Relaxed crystal structures

SrZr4N6 (Cmcm), relaxed in r2SCAN:
{"group": "Cmcm", "cell": {"a": 3.245, "b": 10.806, "c": 16.856}, "sites": [["Sr", "4c", 0, 0.6528, 0.25], ["Zr", "8f", 0, 0.1317, 0.0473], ["Zr", "8f", 0, 0.3983, 0.1388], ["N", "4c", 0, 0.328, 0.25], ["N", "8f", 0, 0.0261, 0.15], ["N", "8f", 0, 0.7644, 0.0794], ["N", "4b", 0, 0.5, 0]]}

NaZr5N7 (Cmcm), relaxed in r2SCAN:
{"group": "Cmcm", "cell": {"a": 3.217, "b": 10.725, "c": 19.788}, "sites": [["Na", "4c", 0, 0.7839, 0.25], ["Zr", "4a", 0, 0, 0], ["Zr", "8f", 0, 0.2643, 0.0797], ["Zr", "8f", 0, 0.528, 0.1603], ["N", "4c", 0, 0.4496, 0.25], ["N", "8f", 0, 0.1551, 0.1632], ["N", "8f", 0, 0.8986, 0.0998], ["N", "8f", 0, 0.6333, 0.0314]]}

BaZr4N6 (Cmcm), relaxed in r2SCAN:
{"group": "Cmcm", "cell": {"a": 3.27, "b": 10.89, "c": 17.21}, "sites": [["Ba", "4c", 0, 0.6518, 0.25], ["Zr", "8f", 0, 0.1313, 0.0455], ["Zr", "8f", 0, 0.3989, 0.1363], ["N", "4c", 0, 0.3437, 0.25], ["N", "8f", 0, 0.024, 0.1439], ["N", "8f", 0, 0.7634, 0.0788], ["N", "4b", 0, 0.5, 0]]}

LaZr3N5 (C2/m), relaxed in r2SCAN:
{"group": "C2/m", "cell": {"a": 10.809, "b": 3.272, "c": 14.97, "beta": 112.34}, "sites": [["La", "4i", 0.9924, 0, 0.1908], ["Zr", "4i", 0.6628, 0, 0.0507], ["Zr", "4i", 0.8086, 0, 0.332], ["Zr", "4i", 0.6012, 0, 0.4423], ["N", "4i", 0.6621, 0, 0.2012], ["N", "4i", 0.3101, 0, 0.0859], ["N", "4i", 0.4309, 0, 0.3165], ["N", "4i", 0.2132, 0, 0.4034], ["N", "2a", 0, 0, 0], ["N", "2c", 0, 0, 0.5]]}

LaZr3N5 (P2/m), relaxed in r2SCAN:
{"group": "P2/m", "cell": {"a": 5.587, "b": 3.333, "c": 14.724, "beta": 94.85}, "sites": [["La", "2m", 0.3989, 0, 0.1931], ["Zr", "1a", 0, 0, 0], ["Zr", "1e", 0.5, 0.5, 0], ["Zr", "2m", 0.8087, 0, 0.3963], ["Zr", "2n", 0.3043, 0.5, 0.4079], ["N", "2m", 0.6744, 0, 0.079], ["N", "2n", 0.1964, 0.5, 0.0852], ["N", "2m", 0.1381, 0, 0.34], ["N", "2n", 0.6187, 0.5, 0.3318], ["N", "1g", 0.5, 0, 0.5], ["N", "1f", 0, 0.5, 0.5]]}
